Relaxed structures from a DFT study of iPrOH adsorbed on Si(100)-(2×1), with one OH and one H on each dimer, and every OH on the same side of the row

They can include metastable forms and reference structures, such as a clean host or a free molecule. Learned potentials proposed many of the starting structures, and made any amorphous part.

A slab (C3H32O5Si56), relaxed in r2SCAN+rVV10 with the first 32 atoms held:
96
Lattice="10.8715 0 0 0 10.8715 0 0 0 32" pbc="T T F"
H 0.806 0.806 5.006
H 6.239 0.804 5
H 1.912 1.912 5.006
H 7.35 1.914 5
H 3.524 3.524 5.006
H 8.957 3.522 5
H 4.63 4.63 5.006
H 10.068 4.632 5
H 0.804 6.239 5
H 6.242 6.242 5.006
H 7.348 7.348 5.006
H 1.914 7.35 5
H 3.522 8.957 5
H 8.959 8.959 5.006
H 4.632 10.068 5
H 10.066 10.066 5.006
Si 0 0 5.928
Si 5.436 0 5.928
Si 2.718 2.718 5.928
Si 8.154 2.718 5.928
Si 0 5.436 5.928
Si 5.436 5.436 5.928
Si 2.718 8.154 5.928
Si 8.154 8.154 5.928
Si 4.077 1.359 7.287
Si 9.513 1.359 7.287
Si 1.359 4.077 7.287
Si 6.795 4.077 7.287
Si 4.077 6.795 7.287
Si 9.513 6.795 7.287
Si 1.359 9.513 7.287
Si 6.795 9.513 7.287
Si 8.13 0.021 8.644
Si 5.452 2.692 8.644
Si 10.851 2.742 8.645
Si 8.183 5.418 8.643
Si 2.693 5.457 8.644
Si 0.017 8.127 8.643
Si 5.414 8.178 8.643
Si 2.743 10.858 8.644
Si 1.365 1.37 9.926
Si 4.063 4.066 9.923
Si 6.806 6.804 9.918
Si 9.505 9.504 9.922
Si 6.79 1.356 10.079
Si 9.52 4.083 10.082
Si 1.352 6.789 10.08
Si 4.082 9.521 10.077
Si 5.464 5.408 11.205
Si 0.023 10.846 11.215
Si 2.707 2.725 11.279
Si 8.149 8.157 11.267
Si 5.438 0 11.492
Si 8.161 2.712 11.46
Si 0.008 5.429 11.5
Si 2.717 8.157 11.455
Si 4.162 6.71 12.643
Si 9.598 1.269 12.664
Si 4.005 1.425 12.742
Si 6.737 4.134 12.716
Si 9.448 6.864 12.739
Si 1.302 9.577 12.725
Si 1.411 4.002 12.8
Si 6.858 9.45 12.772
Si 4.944 3.221 13.938
Si 3.26 4.957 13.921
Si 7.645 5.935 13.93
Si 5.905 7.615 13.926
Si 10.373 8.666 13.938
Si 8.676 10.396 13.949
Si 2.209 0.499 13.951
Si 0.451 2.173 13.982
H 2.581 0.108 15.345
H 5.313 2.881 15.346
H 7.977 5.566 15.34
H 10.748 8.309 15.34
O 8.263 0.007 15.485
O 10.697 2.433 15.48
O 2.903 5.505 15.471
O 5.265 7.881 15.45
H 8.831 0.698 15.848
H 3.498 6.197 15.788
H 10.426 5.731 16.033
H 5.778 8.434 16.047
H 0.254 3.122 16.06
H 1.628 4.774 16.502
O 0.845 4.38 16.932
C 10.717 5.413 17.047
H 9.141 3.946 17.173
H 1.278 7.015 17.283
C 9.524 4.795 17.741
H 8.723 5.528 17.844
C 0.411 6.6 17.802
H 10.536 7.391 17.887
H 9.811 4.449 18.737
H 0.716 6.295 18.805

A slab (C3H32O5Si56), relaxed in r2SCAN+rVV10 with the first 32 atoms held:
96
Lattice="10.8715 0 0 0 10.8715 0 0 0 32" pbc="T T F"
H 0.806 0.806 5.006
H 6.239 0.804 5
H 1.912 1.912 5.006
H 7.35 1.914 5
H 3.524 3.524 5.006
H 8.957 3.522 5
H 4.63 4.63 5.006
H 10.068 4.632 5
H 0.804 6.239 5
H 6.242 6.242 5.006
H 7.348 7.348 5.006
H 1.914 7.35 5
H 3.522 8.957 5
H 8.959 8.959 5.006
H 4.632 10.068 5
H 10.066 10.066 5.006
Si 0 0 5.928
Si 5.436 0 5.928
Si 2.718 2.718 5.928
Si 8.154 2.718 5.928
Si 0 5.436 5.928
Si 5.436 5.436 5.928
Si 2.718 8.154 5.928
Si 8.154 8.154 5.928
Si 4.077 1.359 7.287
Si 9.513 1.359 7.287
Si 1.359 4.077 7.287
Si 6.795 4.077 7.287
Si 4.077 6.795 7.287
Si 9.513 6.795 7.287
Si 1.359 9.513 7.287
Si 6.795 9.513 7.287
Si 8.13 0.024 8.643
Si 5.453 2.703 8.646
Si 10.849 2.741 8.643
Si 8.174 5.414 8.643
Si 2.698 5.457 8.646
Si 0.028 8.127 8.641
Si 5.413 8.177 8.644
Si 2.74 10.849 8.643
Si 1.362 1.362 9.919
Si 4.076 4.083 9.936
Si 6.787 6.789 9.924
Si 9.518 9.509 9.908
Si 6.79 1.365 10.075
Si 9.511 4.078 10.078
Si 1.366 6.794 10.084
Si 4.075 9.512 10.081
Si 2.723 2.709 11.25
Si 8.167 8.143 11.223
Si 0.011 10.858 11.226
Si 5.436 5.439 11.266
Si 5.433 0.005 11.472
Si 8.152 2.717 11.473
Si 0.011 5.423 11.476
Si 2.733 8.144 11.487
Si 9.587 1.278 12.696
Si 4.009 1.427 12.741
Si 1.431 3.994 12.736
Si 6.727 4.138 12.74
Si 9.452 6.858 12.715
Si 6.87 9.436 12.689
Si 1.303 9.582 12.717
Si 4.146 6.72 12.769
Si 2.21 0.499 13.948
Si 7.646 5.951 13.931
Si 10.371 8.667 13.912
Si 8.645 10.366 13.917
Si 0.485 2.195 13.953
Si 4.932 3.221 13.961
Si 3.209 4.922 13.996
Si 5.945 7.682 13.96
H 2.573 0.12 15.347
H 8.033 5.594 15.339
H 10.736 8.304 15.317
H 5.312 2.839 15.354
O 10.861 2.553 15.492
O 2.796 5.294 15.547
O 5.54 8.163 15.495
O 8.116 10.738 15.456
H 10.286 5.765 15.567
H 10.855 3.509 15.703
H 1.844 5.366 15.737
H 6.059 8.896 15.843
H 8.652 0.508 15.933
O 0.036 5.242 16.094
H 9.576 7.262 17.323
C 10.502 5.314 17.494
H 9.542 4.79 17.579
H 0.414 7.295 17.796
H 0.802 3.551 17.919
C 10.342 6.758 17.916
H 1.656 5.081 18.182
C 0.693 4.576 18.277
H 10.042 6.809 18.964
H 0.419 4.546 19.331

A slab (C3H32O5Si56), relaxed in r2SCAN+rVV10 with the first 32 atoms held:
96
Lattice="10.8715 0 0 0 10.8715 0 0 0 32" pbc="T T F"
H 0.806 0.806 5.006
H 6.239 0.804 5
H 1.912 1.912 5.006
H 7.35 1.914 5
H 3.524 3.524 5.006
H 8.957 3.522 5
H 4.63 4.63 5.006
H 10.068 4.632 5
H 0.804 6.239 5
H 6.242 6.242 5.006
H 7.348 7.348 5.006
H 1.914 7.35 5
H 3.522 8.957 5
H 8.959 8.959 5.006
H 4.632 10.068 5
H 10.066 10.066 5.006
Si 0 0 5.928
Si 5.436 0 5.928
Si 2.718 2.718 5.928
Si 8.154 2.718 5.928
Si 0 5.436 5.928
Si 5.436 5.436 5.928
Si 2.718 8.154 5.928
Si 8.154 8.154 5.928
Si 4.077 1.359 7.287
Si 9.513 1.359 7.287
Si 1.359 4.077 7.287
Si 6.795 4.077 7.287
Si 4.077 6.795 7.287
Si 9.513 6.795 7.287
Si 1.359 9.513 7.287
Si 6.795 9.513 7.287
Si 8.132 0.025 8.643
Si 5.46 2.704 8.644
Si 10.848 2.739 8.644
Si 8.169 5.411 8.644
Si 2.696 5.462 8.644
Si 0.028 8.137 8.643
Si 5.411 8.176 8.644
Si 2.735 10.845 8.643
Si 1.35 1.35 9.922
Si 4.084 4.09 9.924
Si 6.781 6.785 9.924
Si 9.522 9.522 9.92
Si 6.798 1.366 10.077
Si 9.507 4.074 10.078
Si 1.367 6.804 10.081
Si 4.07 9.507 10.081
Si 2.741 2.695 11.211
Si 8.18 8.127 11.209
Si 10.868 0.002 11.27
Si 5.425 5.444 11.278
Si 5.434 0.002 11.457
Si 8.155 2.716 11.489
Si 0.006 5.434 11.456
Si 2.726 8.149 11.503
Si 4.017 1.425 12.721
Si 1.442 3.99 12.657
Si 6.722 4.141 12.738
Si 9.455 6.853 12.716
Si 6.877 9.427 12.652
Si 1.295 9.584 12.746
Si 9.573 1.295 12.771
Si 4.13 6.721 12.8
Si 2.215 0.524 13.935
Si 0.517 2.249 13.942
Si 4.927 3.217 13.947
Si 7.665 5.933 13.935
Si 5.981 7.667 13.929
Si 10.363 8.65 13.936
Si 8.624 10.333 13.93
Si 3.168 4.888 13.973
H 2.586 0.195 15.342
H 5.295 2.829 15.343
H 8.032 5.591 15.343
H 10.692 8.276 15.346
O 0.107 2.738 15.477
O 2.536 5.144 15.47
O 5.639 8.193 15.491
O 7.991 10.604 15.456
H 0.676 3.433 15.832
H 6.228 8.894 15.8
H 8.514 0.278 16.051
H 3.067 5.698 16.103
H 2.127 8.461 16.208
H 4.571 7.238 16.635
H 3.542 9.351 16.787
O 3.923 6.689 17.114
C 2.673 8.772 17.103
H 1.286 6.442 17.521
H 2.025 9.425 17.691
C 3.088 7.556 17.907
C 1.905 6.734 18.372
H 3.674 7.874 18.78
H 2.242 5.83 18.883
H 1.291 7.313 19.063
